Relaxed point defects in Sm4PtPdCd2O12 (P-1)

Each is one defect in a periodic cell, named by the atoms that it adds and removes. Nearby atoms may have rearranged, and its site needn't be the most stable one. Unless it was free, the lattice is the bulk crystal's, which may come from another functional.

Sm in place of one O atom (Cd8O47Pd4Pt4Sm17, charge +3), loosely relaxed in r2SCAN:
80
Lattice="10.978 0 0.0015 5.4699 -5.9106 -7.9336 5.4616 5.9355 -7.9336" pbc="T T T"
O 15.999 -0.332 -14.06
O 10.174 -0.176 -14.096
Sm 18.966 0.319 -13.862
Sm 13.891 0.079 -13.43
O 12.221 1.807 -12.733
O 12.409 -1.384 -12.57
O 18.104 -1.313 -12.458
O 17.486 1.903 -12.17
Cd 10.891 0.083 -12.004
Pd 13.516 -2.863 -11.927
Pd 13.726 2.891 -11.944
Cd 16.478 -0.005 -11.777
Pd 8.175 2.914 -11.831
O 9.678 -1.88 -11.597
O 14.988 -1.591 -11.465
O 9.092 1.218 -11.317
O 14.565 1.215 -11.213
Sm 10.761 -3.347 -10.178
Sm 16.078 -3.29 -10.243
O 12.785 3.288 -10.233
O 7.42 -2.647 -10.082
O 12.89 -2.581 -10.079
O 7.544 3.288 -9.956
Sm 8.353 -0.504 -9.891
O 11.528 0.272 -9.856
Sm 10.677 2.458 -9.853
Sm 16.363 2.458 -9.84
Sm 13.723 -0.4 -9.711
O 17.179 0.218 -9.697
O 9.563 -4.773 -8.744
O 14.896 -4.796 -8.633
O 10.048 4.235 -8.59
O 9.921 -1.776 -8.512
O 15.441 -1.777 -8.514
O 15.52 3.909 -8.369
Sm 7.709 -3.843 -8.221
O 9.179 0.998 -8.234
O 14.84 0.956 -8.2
Cd 13.624 2.828 -8.193
Cd 13.665 -3.085 -8.062
Pt 10.91 -0.056 -7.955
Pt 5.607 -5.617 -7.919
Pt 5.482 -0.164 -7.868
Cd 8.089 3.249 -7.843
O 6.85 -1.688 -7.576
O 12.683 4.823 -7.597
O 12.616 -1.094 -7.505
O 11.867 1.648 -7.485
O 7.48 5.497 -7.532
O 12.011 -4.319 -7.327
O 6.402 1.666 -7.308
Cd 8.709 -1.706 -6.594
Sm 5.224 3.411 -6.076
Sm 11.222 3.378 -6.092
O 4.728 -0.455 -6.018
O 10.296 -0.363 -6.037
Sm 13.597 0.423 -5.952
Sm 5.324 -2.649 -5.854
Sm 11.432 -2.638 -5.899
O 14.066 2.699 -5.912
O 9.219 -3.6 -5.771
O 14.123 -3.328 -5.822
Sm 8.058 0.874 -5.846
O 8.915 2.947 -5.828
O 7.41 -1.311 -4.751
O 6.443 1.94 -4.474
O 12.823 -1.257 -4.416
O 11.837 1.93 -4.397
Cd 5.616 -0.112 -3.994
Pd 13.553 2.918 -4.005
Cd 10.977 -0.075 -3.864
O 3.594 1.182 -3.655
O 4.465 -2.047 -3.622
O 9.053 1.263 -3.55
O 9.831 -1.921 -3.346
Sm 3.003 -0.515 -2.176
O 6.3 0.374 -1.975
Sm 8.42 -0.524 -1.932
O 11.967 0.681 -1.794
Pt 5.599 -0.013 -0.123

Sm in place of one O atom (Cd8O47Pd4Pt4Sm17, charge +5), loosely relaxed in r2SCAN:
80
Lattice="10.978 0 0.0015 5.4699 -5.9106 -7.9336 5.4616 5.9355 -7.9336" pbc="T T T"
Pt 11.035 0.054 -15.807
O 10.169 -0.343 -14.018
O 15.808 -0.127 -14.002
Sm 19.051 0.485 -13.913
Sm 13.592 0.453 -13.758
O 18.28 -1.221 -12.526
O 17.562 1.897 -12.404
O 12.73 -1.213 -12.34
O 12.083 1.979 -12.133
Cd 16.477 0.007 -11.886
Cd 10.856 0.117 -11.912
O 15.358 -1.903 -11.649
O 9.847 -1.869 -11.486
O 14.679 1.355 -11.431
O 9.153 1.454 -11.163
Sm 16.31 -3.341 -10.071
O 13.055 -2.695 -10.105
O 7.487 -2.539 -10.125
O 7.35 3.423 -10.087
Sm 10.853 -3.361 -9.984
Sm 13.767 -0.475 -10.043
Sm 11.042 2.794 -10.033
O 13.232 3.428 -10.047
Sm 8.313 -0.424 -9.938
O 17.148 0.302 -9.824
Sm 16.157 2.336 -9.841
O 11.699 0.573 -9.742
O 15.61 4.382 -8.812
O 15.447 -1.668 -8.687
O 14.963 -4.772 -8.474
O 9.964 -1.762 -8.474
O 14.68 1.052 -8.451
O 10.098 4.167 -8.369
O 9.457 -4.712 -8.345
Pt 10.843 -0.075 -8.098
Cd 8.055 -3.058 -8.041
Pt 16.353 -0.038 -8.021
O 9.015 0.719 -8.001
Cd 8.207 2.899 -7.997
Pt 11.027 -5.881 -7.94
Cd 13.791 -2.928 -7.938
Cd 13.814 3.07 -7.909
O 12.605 -1.011 -7.784
O 12.022 -4.218 -7.478
O 6.916 -1.224 -7.531
O 6.191 1.792 -7.476
O 12.684 4.898 -7.532
O 7.193 4.826 -7.345
O 11.68 1.574 -7.169
O 6.479 -4.315 -7.063
Sm 13.676 0.367 -6.169
O 4.819 -0.371 -6.127
Sm 7.502 0.45 -6.118
Sm 11.053 -2.772 -6.023
Sm 11.144 3.625 -6.028
O 8.819 -3.213 -5.911
O 14.418 2.564 -5.852
Sm 5.589 3.471 -5.855
O 14.425 -3.27 -5.793
Sm 5.622 -2.597 -5.846
O 9.038 2.376 -5.841
Sm 10.521 0.641 -5.175
O 12.558 -1.238 -4.836
O 7.169 -1.224 -4.535
O 6.54 1.902 -4.433
O 12.02 1.936 -4.399
O 9.829 -1.52 -4.171
Pd 13.667 -2.9 -3.985
Pd 8.272 -2.833 -4.045
Cd 5.339 0.058 -4.003
Pd 8.238 2.935 -4.027
Pd 13.709 2.978 -4.001
O 4.291 -1.812 -3.469
O 9.236 1.268 -3.469
O 3.644 1.315 -3.329
Cd 11.439 -0.964 -2.905
Sm 8.301 -0.25 -1.981
O 6.1 0.27 -1.916
Sm 3.148 -0.364 -1.785
O 12.019 0.589 -1.627

Sm in place of one O atom (Cd8O47Pd4Pt4Sm17, charge +2, atomic moments summing to 0.9 μB), loosely relaxed in r2SCAN:
80
Lattice="10.978 0 0.0015 5.4699 -5.9106 -7.9336 5.4616 5.9355 -7.9336" pbc="T T T"
Sm 13.885 -0.108 -14.347
O 9.992 -0.425 -14.03
O 16.11 -0.325 -13.91
Sm 18.823 0.325 -13.766
O 18.149 -1.267 -12.209
O 13.054 -0.568 -12.182
O 17.528 1.943 -12.227
Cd 10.883 -0.11 -12.001
Pd 8.302 2.888 -11.956
Pd 13.677 -2.67 -11.873
Pd 19.079 -2.975 -11.829
Cd 16.397 0.023 -11.68
Sm 13.248 1.848 -11.656
O 9.769 -1.92 -11.494
O 9.182 1.172 -11.348
O 15.315 -1.806 -11.188
O 14.916 1.227 -10.61
O 7.817 3.296 -10.074
O 12.636 3.334 -10.118
Sm 16.333 -3.459 -9.997
Sm 10.769 -3.376 -10.022
O 12.908 -2.593 -10.044
Sm 16.521 2.711 -10.02
O 7.57 -2.746 -9.901
O 11.746 0.504 -9.895
Sm 8.344 -0.513 -9.784
Sm 10.516 2.58 -9.736
O 17.306 0.456 -9.608
Sm 13.887 -0.555 -9.549
O 14.921 -4.838 -8.674
O 15.383 4.203 -8.658
O 9.3 -4.894 -8.496
O 10.047 -1.774 -8.486
O 9.783 4.374 -8.475
O 15.641 -1.851 -8.305
O 9.272 1.076 -8.301
Cd 13.599 2.879 -8.182
Cd 13.646 -3.186 -8.053
Pt 10.962 -0.019 -7.973
O 14.689 0.961 -7.952
Cd 8.052 2.962 -7.939
Pt 16.346 5.826 -7.885
Cd 8.175 -3.092 -7.803
Pt 5.511 -0.006 -7.817
O 12.612 -1.133 -7.498
O 12.613 4.834 -7.517
O 7.256 -0.984 -7.399
O 11.802 1.712 -7.383
O 11.922 -4.278 -7.325
O 6.344 1.711 -7.259
O 6.726 4.527 -7.2
O 6.454 -4.485 -6.995
Sm 5.325 -2.578 -6.144
O 10.29 -0.359 -6.111
O 4.685 -0.387 -6.024
Sm 13.496 0.43 -5.965
Sm 5.168 3.218 -5.955
O 14.271 -3.454 -5.915
Sm 11.138 -2.616 -5.923
Sm 8.206 0.845 -5.906
O 13.92 2.751 -5.858
Sm 11.275 3.374 -5.871
O 8.946 3.145 -5.834
O 9.102 -3.889 -5.74
Pd 8.309 -2.03 -5.285
O 12.873 -1.296 -4.469
O 6.517 2.243 -4.429
O 7.506 -0.511 -4.333
O 11.955 1.859 -4.23
Cd 5.488 0.008 -4.046
Cd 10.924 -0.095 -3.924
O 4.661 -2.193 -3.796
O 9.831 -1.975 -3.653
O 3.678 1.233 -3.629
O 9.142 1.478 -3.594
Sm 2.892 -0.367 -2.204
Sm 8.259 -0.497 -2.132
O 6.093 0.331 -1.913
O 11.754 0.185 -1.773
Pt 5.519 -0.008 -0.024

Sm in place of one O atom (Cd8O47Pd4Pt4Sm17, charge +4, atomic moments summing to 0.9 μB), loosely relaxed in r2SCAN:
80
Lattice="10.978 0 0.0015 5.4699 -5.9106 -7.9336 5.4616 5.9355 -7.9336" pbc="T T T"
O 10.174 -0.172 -14.131
O 16.057 -0.315 -14.05
Sm 18.917 0.323 -13.836
Sm 13.942 0.063 -13.396
O 12.228 1.792 -12.755
O 12.401 -1.374 -12.584
O 18.097 -1.329 -12.44
O 17.509 1.874 -12.223
Cd 10.894 0.087 -12.01
Pd 13.728 2.879 -11.958
Pd 13.512 -2.846 -11.925
Pd 8.175 2.91 -11.844
Cd 16.5 -0.009 -11.734
O 9.692 -1.884 -11.608
O 14.978 -1.565 -11.482
O 9.103 1.224 -11.327
O 14.563 1.198 -11.248
Sm 16.116 -3.244 -10.285
Sm 10.757 -3.347 -10.156
O 12.8 3.26 -10.235
O 7.457 -2.658 -10.063
O 12.891 -2.584 -10.075
O 7.528 3.297 -9.972
Sm 8.381 -0.5 -9.891
O 11.499 0.261 -9.856
Sm 10.682 2.46 -9.841
Sm 16.353 2.457 -9.844
Sm 13.701 -0.392 -9.709
O 17.213 0.225 -9.678
O 9.536 -4.802 -8.725
O 14.959 -4.824 -8.666
O 15.441 -1.768 -8.557
O 10.022 4.244 -8.575
O 9.914 -1.786 -8.483
O 15.545 3.897 -8.361
Sm 7.718 -3.826 -8.184
O 9.179 1.003 -8.224
O 14.852 0.964 -8.226
Cd 13.638 2.839 -8.183
Cd 13.702 -3.087 -8.07
Pt 5.573 -5.639 -7.897
Pt 5.48 -0.169 -7.865
Pt 10.906 -0.058 -7.949
Cd 8.076 3.211 -7.867
O 12.702 4.841 -7.62
O 6.827 -1.707 -7.538
O 12.613 -1.102 -7.513
O 11.864 1.654 -7.503
O 7.358 5.493 -7.476
O 12.037 -4.317 -7.369
O 6.403 1.642 -7.277
Cd 8.692 -1.675 -6.565
Sm 5.226 3.367 -6.06
Sm 11.225 3.376 -6.097
O 4.698 -0.453 -6.029
O 10.302 -0.352 -6.027
Sm 13.57 0.421 -5.96
Sm 11.423 -2.637 -5.926
O 14.053 2.699 -5.911
O 9.204 -3.603 -5.804
O 14.141 -3.344 -5.836
Sm 5.324 -2.63 -5.808
Sm 8.087 0.902 -5.824
O 8.906 2.993 -5.836
O 7.419 -1.287 -4.706
O 6.449 1.95 -4.46
O 12.813 -1.263 -4.427
O 11.845 1.924 -4.387
Cd 5.594 -0.079 -4.026
Pd 13.565 2.914 -4.001
Cd 10.976 -0.081 -3.853
O 3.601 1.183 -3.658
O 4.453 -2.03 -3.605
O 9.066 1.29 -3.537
O 9.832 -1.933 -3.36
Sm 3.011 -0.515 -2.203
Sm 8.375 -0.541 -1.988
O 6.27 0.362 -1.992
O 11.957 0.691 -1.734
Pt 5.602 -0.015 -0.13

Sm in place of one Cd atom (Cd7O48Pd4Pt4Sm17, charge +1), loosely relaxed in r2SCAN:
80
Lattice="10.978 0 0.0015 5.4699 -5.9106 -7.9336 5.4616 5.9355 -7.9336" pbc="T T T"
O 10.209 -0.304 -14.005
O 15.714 -0.317 -14.024
Sm 19.026 0.446 -13.905
Sm 13.562 0.389 -13.809
O 12.745 -1.249 -12.427
O 18.254 -1.211 -12.449
O 12.052 1.918 -12.339
O 17.525 1.921 -12.306
Cd 10.946 0.019 -11.901
Cd 16.433 0.019 -11.901
Pd 8.194 2.98 -11.891
Pd 13.7 2.972 -11.895
O 9.846 -1.889 -11.483
O 15.342 -1.885 -11.494
O 9.146 1.285 -11.375
O 14.614 1.25 -11.35
O 7.474 -2.598 -10.064
O 12.999 3.296 -10.05
Sm 10.901 -3.364 -10.03
Sm 16.253 -3.383 -9.989
O 13.04 -2.617 -10.049
Sm 8.326 -0.355 -9.995
O 7.501 3.302 -10.038
Sm 13.841 -0.411 -9.9
Sm 10.832 2.543 -9.941
Sm 16.31 2.549 -9.939
O 11.681 0.344 -9.798
O 17.155 0.353 -9.777
O 10.028 -1.703 -8.545
O 15.527 -1.704 -8.521
O 10.029 4.221 -8.54
O 15.53 4.226 -8.508
O 9.329 -4.842 -8.434
O 14.8 -4.844 -8.424
O 9.291 1.062 -8.435
O 14.786 1.071 -8.388
Pt 5.476 -5.906 -7.927
Cd 13.703 -2.95 -7.937
Sm 8.217 -2.948 -7.934
Pt 5.46 0.013 -7.917
Pt 10.951 0.005 -7.945
Cd 8.207 2.973 -7.933
Cd 13.697 2.971 -7.937
O 12.613 4.877 -7.485
O 7.095 -1.06 -7.436
O 12.606 -1.056 -7.446
O 11.864 1.72 -7.357
O 7.125 4.883 -7.433
O 6.4 -4.194 -7.337
O 11.88 -4.197 -7.348
O 6.387 1.724 -7.327
O 10.218 -0.355 -6.09
O 4.737 -0.333 -6.063
Sm 13.564 0.453 -5.95
Sm 11.158 -2.519 -5.881
Sm 8.079 0.46 -5.932
Sm 5.581 3.405 -5.923
Sm 11.087 3.398 -5.928
O 8.962 -3.304 -5.806
O 14.361 -3.282 -5.821
Sm 5.523 -2.538 -5.846
O 8.922 2.643 -5.831
O 14.391 2.649 -5.824
O 7.302 -1.252 -4.516
O 12.797 -1.228 -4.487
O 6.552 1.933 -4.383
O 12.042 1.922 -4.41
Cd 5.479 0.004 -3.97
Cd 10.965 0.005 -3.969
Pd 8.226 2.966 -3.979
Pd 13.697 2.973 -3.977
O 4.407 -1.924 -3.553
O 9.889 -1.909 -3.519
O 9.138 1.239 -3.446
O 3.654 1.26 -3.428
Sm 2.878 -0.448 -2.008
Sm 8.372 -0.444 -1.983
O 6.218 0.342 -1.875
O 11.715 0.36 -1.848
Pt 5.497 -0.003 -0.02

Sm in place of one Pd atom (Cd8O48Pd3Pt4Sm17, charge -1), relaxed in r2SCAN:
80
Lattice="10.978 0 0.0015 5.4699 -5.9106 -7.9336 5.4616 5.9355 -7.9336" pbc="T T T"
Sm 13.488 0.427 -14.108
O 15.631 -0.427 -14.045
O 10.304 -0.322 -13.982
Sm 19.129 0.431 -13.806
O 12.764 -1.351 -12.738
O 12.002 1.733 -12.711
O 18.226 -1.189 -12.286
O 17.435 2.018 -12.157
Cd 16.309 0.081 -11.955
Cd 11.102 -0.054 -11.837
O 9.915 -1.944 -11.658
O 9.107 1.203 -11.497
O 15.282 -1.85 -11.326
O 14.763 1.248 -10.943
Sm 10.694 -3.393 -10.052
O 12.817 -2.494 -10.146
O 7.716 -2.688 -9.991
Sm 8.289 -0.413 -9.96
O 7.741 3.22 -9.975
Sm 16.487 -3.324 -9.908
Sm 10.61 2.564 -9.942
O 12.655 3.531 -9.936
Sm 13.904 -0.431 -9.755
O 17.129 0.307 -9.806
O 11.754 0.489 -9.751
Sm 16.501 2.591 -9.836
O 10.063 -1.636 -8.691
O 9.964 4.32 -8.632
O 9.346 -4.831 -8.548
O 15.528 -1.774 -8.37
O 9.311 1.108 -8.43
O 15.544 4.115 -8.263
O 14.695 -4.943 -8.071
Cd 13.577 -3.055 -8.141
O 14.676 0.98 -8.104
Cd 13.539 2.889 -8.061
Pt 10.954 0.009 -7.935
Pt 16.443 0.009 -7.934
Pt 5.462 5.933 -7.934
Cd 8.367 -2.871 -7.808
O 7.234 -0.959 -7.769
O 7.216 4.964 -7.794
Cd 8.332 3.074 -7.73
O 6.366 -4.097 -7.599
O 6.38 1.792 -7.5
O 12.598 -1.088 -7.442
O 12.563 4.85 -7.323
O 11.945 -4.303 -7.242
O 11.845 1.654 -7.177
O 10.154 -0.471 -6.118
O 4.777 -0.288 -6.064
Sm 8.005 0.451 -6.116
Sm 5.403 -2.573 -6.03
Sm 5.42 3.344 -5.961
O 9.253 -3.511 -5.933
O 14.16 -3.199 -5.894
Sm 11.3 -2.545 -5.934
Sm 13.618 0.431 -5.91
O 14.191 2.707 -5.878
Sm 11.212 3.411 -5.818
O 9.09 2.513 -5.723
O 7.141 -1.229 -4.931
O 6.626 1.869 -4.545
O 12.795 -1.183 -4.374
O 11.991 1.962 -4.212
Sm 8.223 -2.955 -3.968
Pd 13.709 -2.957 -3.967
Cd 10.805 0.07 -4.03
Pd 8.219 2.965 -3.968
Pd 13.707 2.965 -3.967
Cd 5.598 -0.061 -3.917
O 4.465 -1.995 -3.712
O 3.68 1.209 -3.585
O 9.899 -1.709 -3.145
O 9.143 1.371 -3.13
Sm 2.779 -0.412 -2.063
O 11.606 0.343 -1.885
Sm 8.419 -0.406 -1.756
O 6.275 0.446 -1.827
Pt 5.488 -0.004 -0.003

Sm in place of one Pt atom (Cd8O48Pd4Pt3Sm17, charge -1), relaxed in r2SCAN:
80
Lattice="10.978 0 0.0015 5.4699 -5.9106 -7.9336 5.4616 5.9355 -7.9336" pbc="T T T"
O 15.794 -0.254 -13.972
O 9.96 -0.458 -13.868
Sm 18.887 0.427 -13.798
Sm 13.617 0.417 -13.729
O 18.188 -1.274 -12.426
O 17.515 1.929 -12.348
O 12.742 -1.171 -12.229
O 11.978 1.96 -12.194
Cd 10.813 0.059 -11.935
Cd 16.445 0.004 -11.81
O 15.337 -1.879 -11.562
O 14.579 1.237 -11.364
O 9.829 -1.908 -11.345
O 9.062 1.299 -11.206
Sm 16.297 -3.347 -10.113
O 12.945 3.329 -10.078
O 7.429 3.413 -10.082
O 13.014 -2.665 -10.032
O 7.495 -2.603 -10.04
Sm 16.264 2.547 -10.021
Sm 10.851 -3.385 -9.889
Sm 13.731 -0.457 -9.904
Sm 10.841 2.541 -9.919
Sm 8.358 -0.449 -9.797
O 11.568 0.313 -9.825
O 17.209 0.4 -9.76
O 14.776 -4.689 -8.768
O 15.351 4.18 -8.811
O 15.556 -1.695 -8.6
O 10.035 4.198 -8.471
O 9.314 -4.851 -8.426
O 10.049 -1.752 -8.388
O 14.745 1.032 -8.387
O 9.239 1.044 -8.251
Cd 8.133 2.993 -7.974
Cd 13.73 3.016 -7.954
Cd 8.18 -2.989 -7.913
Cd 13.777 -2.967 -7.896
Pt 10.955 0.012 -7.935
Pt 16.442 0.013 -7.933
O 12.671 -1.019 -7.618
O 7.162 -1.006 -7.481
O 11.86 1.777 -7.478
O 11.875 -4.173 -7.398
O 12.596 4.876 -7.442
O 6.353 1.72 -7.271
O 6.559 -4.153 -7.057
O 7.133 4.714 -7.103
O 4.7 -0.375 -6.108
Sm 13.551 0.474 -6.072
Sm 11.07 -2.515 -5.952
O 10.341 -0.287 -6.044
Sm 8.178 0.483 -5.965
Sm 11.057 3.41 -5.977
O 14.48 -3.388 -5.788
O 8.966 -3.305 -5.79
Sm 5.646 -2.52 -5.845
O 14.415 2.628 -5.827
O 8.894 2.691 -5.838
Sm 5.615 3.372 -5.761
O 12.847 -1.275 -4.664
O 7.33 -1.212 -4.506
O 12.079 1.935 -4.521
O 6.572 1.904 -4.309
Cd 5.463 0.022 -4.058
Pd 8.223 -2.955 -3.967
Pd 13.713 -2.955 -3.967
Pd 8.22 2.968 -3.968
Pd 13.708 2.968 -3.966
Cd 11.097 -0.036 -3.933
O 9.93 -1.935 -3.673
O 9.167 1.196 -3.641
O 4.394 -1.904 -3.522
O 3.721 1.299 -3.441
Sm 3.019 -0.4 -2.068
Sm 8.292 -0.392 -2.142
O 11.948 0.483 -2.001
O 6.117 0.28 -1.897
Sm 0 0.001 -0.001
Pt 5.489 0.001 -0.001

Cd in place of one O atom (Cd9O47Pd4Pt4Sm16, charge +2), loosely relaxed in r2SCAN:
80
Lattice="10.978 0 0.0015 5.4699 -5.9106 -7.9336 5.4616 5.9355 -7.9336" pbc="T T T"
Pt 10.992 0.046 -15.83
O 10.053 -0.432 -14.095
O 15.93 -0.164 -13.949
Sm 18.928 0.477 -13.939
Sm 13.693 0.42 -13.796
O 18.266 -1.317 -12.63
O 17.555 1.871 -12.43
O 12.76 -1.233 -12.34
Cd 10.777 0.13 -12.071
O 11.971 2 -12.072
O 15.435 -2.002 -11.768
Cd 16.549 -0.101 -11.761
O 14.59 1.199 -11.492
O 9.825 -1.877 -11.427
O 9.109 1.408 -11.144
Sm 16.274 -3.365 -10.122
O 13.111 -2.721 -10.077
O 7.439 -2.499 -10.136
O 7.329 3.512 -10.138
Sm 13.546 -0.412 -9.996
Sm 16.15 2.421 -10.031
O 13.175 3.306 -10.005
Sm 10.903 -3.307 -9.881
Sm 8.492 -0.431 -9.858
O 11.325 0.217 -9.886
Sm 10.996 2.544 -9.896
O 17.286 0.425 -9.768
O 15.589 4.399 -8.867
O 15.453 -1.606 -8.812
O 14.945 -4.768 -8.567
O 14.748 1.102 -8.559
O 9.999 -1.815 -8.263
O 10.083 4.168 -8.339
O 9.326 -4.837 -8.165
Cd 8.006 -3.067 -8.051
O 9.041 0.867 -8.051
Cd 8.101 2.915 -8.072
Pt 16.358 -0.011 -8.026
Pt 11.022 -5.879 -7.928
Cd 13.875 -2.881 -7.876
Cd 13.911 3.091 -7.864
Pt 10.866 -0.021 -7.774
O 12.663 -0.966 -7.736
O 12.743 4.958 -7.677
O 11.964 -4.14 -7.517
O 6.914 -1.21 -7.454
O 11.837 1.794 -7.528
O 6.211 1.76 -7.364
O 7.116 4.808 -7.311
O 6.437 -4.342 -7.014
O 4.655 -0.437 -6.175
Sm 13.521 0.429 -6.124
Sm 7.665 0.45 -6.108
Sm 10.969 -2.642 -6.036
Sm 11.085 3.513 -6.046
O 8.754 -3.228 -5.878
O 8.914 2.52 -5.892
O 14.502 -3.387 -5.767
Sm 5.66 -2.57 -5.782
O 14.506 2.526 -5.807
Sm 5.654 3.44 -5.83
Cd 10.409 0.579 -5.287
O 12.717 -1.341 -4.806
O 12.073 1.832 -4.52
O 7.281 -1.185 -4.434
O 6.56 1.872 -4.4
Cd 5.301 0.064 -4.073
Pd 8.225 -2.942 -3.988
Pd 13.688 -2.94 -3.981
Pd 8.257 2.91 -4.039
Pd 13.718 2.951 -3.996
O 9.988 -2.016 -3.874
O 9.245 1.183 -3.547
O 4.346 -1.87 -3.43
O 3.689 1.352 -3.228
Cd 11.466 -0.708 -3.116
Sm 8.226 -0.34 -2.032
O 6.022 0.306 -1.927
Sm 3.193 -0.404 -1.805
O 12.048 0.6 -1.603

Cd in place of one O atom (Cd9O47Pd4Pt4Sm16, charge +4), loosely relaxed in r2SCAN:
80
Lattice="10.978 0 0.0015 5.4699 -5.9106 -7.9336 5.4616 5.9355 -7.9336" pbc="T T T"
Pt 21.857 0.03 -15.826
O 10.164 -0.435 -14.007
O 15.894 -0.358 -13.979
Sm 13.767 0.3 -14.028
Sm 18.913 0.401 -13.924
O 12.713 -1.459 -12.855
Cd 10.812 1.323 -12.935
O 18.24 -1.201 -12.283
O 17.561 1.955 -12.227
Cd 16.307 0.095 -11.853
Pd 8.153 -2.965 -11.83
O 14.097 1.017 -11.626
O 9.876 -2.057 -11.536
O 9.305 1.258 -11.4
O 15.215 -1.788 -11.298
Cd 11.481 -0.731 -11.282
O 12.758 -2.451 -10.178
O 12.813 3.335 -10.179
Sm 16.343 -3.305 -9.977
O 7.902 3.26 -10.002
O 7.606 -2.665 -9.912
Sm 8.351 -0.417 -9.932
O 17.207 0.421 -9.873
Sm 16.654 2.728 -9.915
Sm 10.645 -3.46 -9.846
Sm 10.656 2.612 -9.829
Sm 13.984 -0.372 -9.7
O 11.798 0.544 -9.656
O 15.011 1.367 -8.694
O 10.051 -1.625 -8.57
O 15.5 4.288 -8.574
O 10 4.338 -8.545
O 15.596 -1.64 -8.406
O 9.298 -4.832 -8.336
O 9.336 1.072 -8.34
O 14.668 -4.913 -8.231
Cd 13.603 -2.994 -8.067
Cd 13.622 2.907 -8.1
Pt 16.506 0.214 -8.035
Pt 10.996 -5.895 -7.933
Pt 11.017 0.021 -7.875
Cd 8.229 -2.876 -7.789
Cd 8.337 3.083 -7.707
O 7.173 4.973 -7.716
O 7.154 -0.91 -7.586
O 6.417 1.948 -7.612
O 12.753 -0.989 -7.462
O 12.614 4.829 -7.526
O 11.874 -4.181 -7.305
O 11.952 1.664 -7.215
O 6.333 -4.241 -6.999
Sm 5.472 -2.035 -6.218
O 4.752 0.105 -6.142
O 10.309 -0.393 -6.03
Sm 8.181 0.469 -6.038
Sm 5.377 3.224 -5.951
O 14.466 -3.345 -5.884
O 8.976 -3.378 -5.812
Sm 11.133 -2.551 -5.841
Sm 13.492 0.465 -5.762
O 14.115 2.716 -5.832
Sm 11.289 3.388 -5.849
O 9.151 2.571 -5.716
O 7.322 -1.264 -4.693
O 6.701 1.805 -4.635
O 12.771 -1.287 -4.362
O 11.964 1.944 -4.197
Pd 2.863 -2.973 -4.002
Pd 8.162 -2.991 -4.037
Pd 8.214 2.952 -3.997
O 4.663 -2.095 -3.855
Cd 5.573 -0.004 -3.912
Cd 10.848 0.025 -3.921
O 9.817 -1.983 -3.552
O 3.627 1.183 -3.465
O 9.143 1.34 -3.218
Sm 2.767 -0.372 -1.919
Sm 8.347 -0.436 -1.932
O 6.22 0.397 -1.844
O 11.581 0.379 -1.82

Cd in place of one O atom (Cd9O47Pd4Pt4Sm16, charge -4, atomic moments summing to 1.9 μB), loosely relaxed in r2SCAN:
80
Lattice="10.978 0 0.0015 5.4699 -5.9106 -7.9336 5.4616 5.9355 -7.9336" pbc="T T T"
O 15.575 -0.511 -14.071
O 10.084 -0.333 -14.06
Sm 13.52 0.351 -14.042
Sm 18.963 0.37 -13.663
O 12.792 -1.119 -12.372
O 18.048 -1.06 -12.195
O 17.526 1.953 -12.182
Cd 16.198 0.128 -11.963
Cd 11.032 0.218 -12.019
Pd 8.207 -2.915 -11.856
Pd 13.678 -2.903 -11.893
Pd 8.287 2.931 -11.933
O 9.935 -1.86 -11.604
Cd 12.909 2.096 -11.556
O 15.338 -1.901 -11.38
O 9.134 1.011 -11.322
O 14.736 1.209 -10.849
Sm 10.753 -3.398 -10.102
Sm 16.346 -3.433 -9.963
O 12.916 -2.619 -10.041
Sm 16.426 2.601 -9.969
O 7.707 3.264 -9.998
O 7.585 -2.729 -9.922
Sm 8.233 -0.498 -9.907
O 12.564 3.431 -9.876
O 17.127 0.358 -9.753
Sm 10.497 2.477 -9.812
Sm 13.826 -0.507 -9.71
O 11.73 0.451 -9.667
O 9.882 4.373 -8.689
O 14.842 -4.862 -8.639
O 9.361 -4.849 -8.632
O 10.058 -1.708 -8.643
O 15.397 4.177 -8.562
O 15.553 -1.798 -8.36
O 9.223 1.031 -8.322
O 14.585 0.964 -8.095
Cd 13.599 -3.17 -8.033
Cd 13.535 2.953 -8.008
Pt 16.35 5.879 -7.96
Pt 10.921 -0.036 -7.88
Pt 16.4 0.036 -7.908
Cd 8.209 3.066 -7.852
Pt 10.939 5.912 -7.92
Cd 8.316 -2.977 -7.846
O 7.118 -0.971 -7.541
O 12.602 -1.114 -7.415
O 6.288 1.804 -7.398
O 6.368 -4.284 -7.347
O 6.91 4.726 -7.341
O 12.46 4.786 -7.189
O 11.968 -4.369 -7.138
O 11.769 1.654 -7.131
Sm 5.475 -2.51 -6.071
O 10.093 -0.488 -6.087
O 9.493 -3.837 -6.005
O 4.805 -0.319 -6.021
Sm 8.004 0.594 -6.001
O 14.356 -3.363 -5.932
Sm 13.642 0.512 -5.908
O 14.242 2.761 -5.87
Sm 5.447 3.412 -5.851
Sm 11.319 -2.535 -5.824
O 8.954 2.695 -5.82
Sm 11.158 3.388 -5.708
Pd 8.447 -2.292 -5.296
O 12.867 -1.04 -4.439
O 7.451 -0.814 -4.373
O 6.534 1.973 -4.417
O 12.028 1.937 -4.183
Cd 10.941 0.01 -4.051
O 4.652 -2.174 -3.771
Cd 5.54 -0.127 -3.819
O 3.784 1.086 -3.592
O 10.041 -1.898 -3.501
O 9.235 1.268 -3.451
Sm 8.432 -0.575 -2.205
Sm 2.809 -0.395 -2.19
O 11.701 0.268 -1.83
O 6.351 0.437 -1.751
